Relaxed surfaces of ZrSnO4 (P2/c)

Miller indices refer to the conventional cell with roughly a = 4.8 Å, b = 5.8 Å, c = 5.3 Å, beta = 90.5°. A slab's termination, or an adsorbate's site, needn't be the most stable one. Unless it was free, the lattice is the bulk crystal's, which may come from another functional.

A (11-1) slab (24 O, 6 Sn and 6 Zr atoms), relaxed in RPBE:
36
Lattice="7.344 0 0 -3.384 6.8758 0 0 0 23.6769" pbc="T T F"
O -0.431 4.978 7.583
O 4.631 2.776 7.895
O 2.36 4.71 7.876
O 0.62 2.302 8.428
Sn 2.718 2.849 8.517
O 2.738 0.716 8.623
Zr 0.997 5.968 8.579
Zr -1.125 3.567 8.751
Sn 0.779 0.332 9.171
O 6.051 0.364 9.396
O -2.432 5.221 9.632
O 0.454 4.932 10.157
O 2.922 3.109 10.564
O 5.761 2.925 10.816
O 0.788 0.961 11.134
Sn 6.019 0.999 11.499
Zr 4.399 4.409 11.494
O 3.976 0.528 11.731
O 2.792 5.761 11.946
Zr 2.369 1.88 12.183
Sn 0.749 5.29 12.178
O -1.364 5.328 12.542
O 1.007 3.364 12.861
O 3.846 3.18 13.113
O 6.314 1.357 13.52
O 1.856 1.068 14.044
O 0.717 5.924 14.281
Sn -1.355 5.956 14.506
Zr 0.549 2.722 14.926
Zr 5.771 0.321 15.098
O 4.03 5.572 15.054
Sn 4.05 3.44 15.16
O -1.196 3.987 15.249
O 4.408 1.579 15.801
O 2.137 3.513 15.782
O -0.145 1.311 16.094

A (11-1) slab with H added as an adsorbate (1 H, 24 O, 6 Sn and 6 Zr atoms, net moment 1 μB), relaxed in RPBE with the first 23 atoms held:
37
Lattice="7.344 0 0 -3.384 6.8758 0 0 0 23.6769" pbc="T T F"
O -0.431 4.978 6.333
O 4.631 2.776 6.645
O 2.36 4.71 6.626
O 0.62 2.302 7.178
Sn 2.718 2.849 7.267
Zr 0.997 5.968 7.329
O 2.738 0.716 7.373
Zr -1.125 3.567 7.501
Sn 0.779 0.332 7.921
O 6.051 0.364 8.146
O -2.432 5.221 8.382
O 0.454 4.932 8.907
O 2.922 3.109 9.314
O 5.761 2.925 9.566
O 0.788 0.961 9.884
Sn 6.019 0.999 10.249
Zr 4.399 4.409 10.244
O 3.976 0.528 10.481
O 2.792 5.761 10.696
Zr 2.369 1.88 10.933
Sn 0.749 5.29 10.928
O -1.364 5.328 11.292
O 1.007 3.364 11.611
O 3.848 3.142 11.86
O 6.327 1.297 12.293
O 1.781 1.137 12.761
O 0.827 5.822 12.987
Sn -1.356 5.962 13.428
Zr 0.583 2.733 13.567
Zr 5.719 0.14 13.741
O 3.912 5.456 13.828
Sn 4.061 3.335 13.901
O -1.206 3.809 13.998
O 2.129 3.4 14.549
O 4.47 1.458 14.57
O -0.091 1.196 14.975
H -0.455 1.597 15.781
